Relaxed structures from a DFT study of these cases:
- B in place of one Mo atom in the top plane of the stepped Mo(321) surface
- B in place of one Mo atom 0.7 Å below the stepped Mo(321) surface
- B in place of one Mo atom 2.3 Å below the stepped Mo(321) surface
- B in place of one Mo atom 4.0 Å below the stepped Mo(321) surface

They can include metastable forms, forms that only their symmetry keeps from distorting, and reference structures, such as a clean host or a free molecule. Many lattices were held, and may come from another functional. Learned potentials proposed many of the starting structures, and made any amorphous part.

A slab (1 B and 38 Mo atoms), relaxed in rev-vdW-DF2 with the first 12 atoms held:
39
Lattice="8.1806 0 0 -3.6358 6.802 0 0 0 23.6" pbc="T T F"
Mo 0.909 1.943 5.5
Mo 3.636 1.943 5.5
Mo 6.363 1.943 5.5
Mo 0 4.373 6.341
Mo 2.727 4.373 6.341
Mo 5.454 4.373 6.341
Mo 0 0 7.183
Mo 2.727 0 7.183
Mo 5.454 0 7.183
Mo -0.909 2.429 8.025
Mo 1.818 2.429 8.025
Mo 4.545 2.429 8.025
Mo -1.852 4.847 8.81
Mo 0.875 4.848 8.806
Mo 3.605 4.844 8.811
Mo 0.878 0.464 9.679
Mo 3.607 0.473 9.682
Mo 6.331 0.468 9.686
Mo -0.018 2.906 10.507
Mo 2.717 2.906 10.517
Mo 5.446 2.912 10.527
Mo -0.897 5.341 11.388
Mo 4.55 5.339 11.386
Mo 1.824 5.354 11.372
Mo 1.816 0.942 12.232
Mo 4.548 0.965 12.228
Mo 7.286 0.961 12.246
Mo 0.927 3.386 12.986
Mo 3.632 3.398 13.048
Mo 6.357 3.388 13.068
Mo -2.764 5.777 13.908
Mo -0.034 5.777 13.948
Mo 2.679 5.812 13.929
Mo 2.638 1.439 14.608
Mo 5.362 1.442 14.627
Mo -0.09 1.498 14.642
B -0.471 3.735 14.866
Mo 1.733 3.819 15.337
Mo 4.488 3.835 15.336

A slab (1 B and 38 Mo atoms), relaxed in rev-vdW-DF2 with the first 12 atoms held:
39
Lattice="8.1806 0 0 -3.6358 6.802 0 0 0 23.6" pbc="T T F"
Mo 0.909 1.943 5.5
Mo 3.636 1.943 5.5
Mo 6.363 1.943 5.5
Mo 0 4.373 6.341
Mo 2.727 4.373 6.341
Mo 5.454 4.373 6.341
Mo 0 0 7.183
Mo 2.727 0 7.183
Mo 5.454 0 7.183
Mo -0.909 2.429 8.025
Mo 1.818 2.429 8.025
Mo 4.545 2.429 8.025
Mo -1.849 4.849 8.806
Mo 3.601 4.848 8.813
Mo 0.877 4.851 8.812
Mo 0.882 0.463 9.671
Mo 3.61 0.464 9.691
Mo 6.337 0.471 9.678
Mo -0.015 2.917 10.515
Mo 2.713 2.92 10.514
Mo 5.437 2.906 10.517
Mo -0.905 5.339 11.39
Mo 1.832 5.345 11.388
Mo 4.565 5.34 11.387
Mo 1.828 0.98 12.21
Mo 4.555 0.965 12.233
Mo 7.286 0.955 12.207
Mo 3.646 3.408 13.045
Mo 6.379 3.366 13.038
Mo 0.899 3.371 13.056
Mo 2.678 5.837 13.917
Mo -2.756 5.872 13.927
Mo -0.073 5.813 13.955
B 0.329 1.31 14.128
Mo 5.401 1.448 14.583
Mo 2.632 1.463 14.628
Mo -0.935 3.795 15.301
Mo 1.8 3.829 15.353
Mo 4.497 3.864 15.352

A slab (1 B and 38 Mo atoms), relaxed in rev-vdW-DF2 with the first 12 atoms held:
39
Lattice="8.1806 0 0 -3.6358 6.802 0 0 0 23.6" pbc="T T F"
Mo 0.909 1.943 5.5
Mo 3.636 1.943 5.5
Mo 6.363 1.943 5.5
Mo 0 4.373 6.341
Mo 2.727 4.373 6.341
Mo 5.454 4.373 6.341
Mo 0 0 7.183
Mo 2.727 0 7.183
Mo 5.454 0 7.183
Mo -0.909 2.429 8.025
Mo 1.818 2.429 8.025
Mo 4.545 2.429 8.025
Mo -1.852 4.85 8.82
Mo 3.599 4.845 8.807
Mo 0.877 4.858 8.806
Mo 0.878 0.454 9.693
Mo 3.596 0.468 9.686
Mo 6.336 0.468 9.695
Mo 0.029 2.913 10.46
Mo 2.736 2.914 10.521
Mo 5.436 2.908 10.5
Mo -0.919 5.315 11.432
Mo 1.833 5.356 11.374
Mo 4.536 5.356 11.387
Mo 1.801 0.965 12.23
Mo 4.524 0.953 12.235
B -1.401 3.277 12.234
Mo 7.23 1.066 12.313
Mo 0.934 3.378 12.994
Mo 3.736 3.395 13.078
Mo 2.681 5.8 13.92
Mo -2.821 5.863 13.919
Mo -0.032 5.869 13.952
Mo -1.417 3.567 14.34
Mo -0.062 1.324 14.742
Mo 5.295 1.32 14.679
Mo 2.615 1.46 14.65
Mo 1.75 3.801 15.315
Mo 4.357 3.825 15.428

A slab (1 B and 38 Mo atoms), relaxed in rev-vdW-DF2 with the first 12 atoms held:
39
Lattice="8.1806 0 0 -3.6358 6.802 0 0 0 23.6" pbc="T T F"
Mo 0.909 1.943 5.5
Mo 3.636 1.943 5.5
Mo 6.363 1.943 5.5
Mo 0 4.373 6.341
Mo 2.727 4.373 6.341
Mo 5.454 4.373 6.341
Mo 0 0 7.183
Mo 2.727 0 7.183
Mo 5.454 0 7.183
Mo -0.909 2.429 8.025
Mo 1.818 2.429 8.025
Mo 4.545 2.429 8.025
Mo -1.871 4.848 8.823
Mo 0.874 4.844 8.799
Mo 3.606 4.843 8.824
Mo 0.888 0.455 9.69
Mo 3.611 0.473 9.654
Mo 6.34 0.452 9.679
Mo -0.024 2.9 10.493
Mo 2.72 2.929 10.502
Mo 5.433 2.931 10.503
Mo 1.816 5.347 11.335
Mo -0.913 5.349 11.351
B 4.914 5.812 11.461
Mo 7.297 0.923 12.177
Mo 1.833 0.966 12.182
Mo 4.556 0.96 12.184
Mo 0.9 3.4 13.007
Mo 3.633 3.402 12.979
Mo 6.354 3.385 12.985
Mo -2.752 5.818 13.792
Mo 2.685 5.8 13.83
Mo -0.042 5.815 13.89
Mo -0.075 1.436 14.565
Mo 5.366 1.425 14.585
Mo 2.669 1.464 14.584
Mo -0.988 3.842 15.32
Mo 1.776 3.854 15.315
Mo 4.53 3.864 15.291
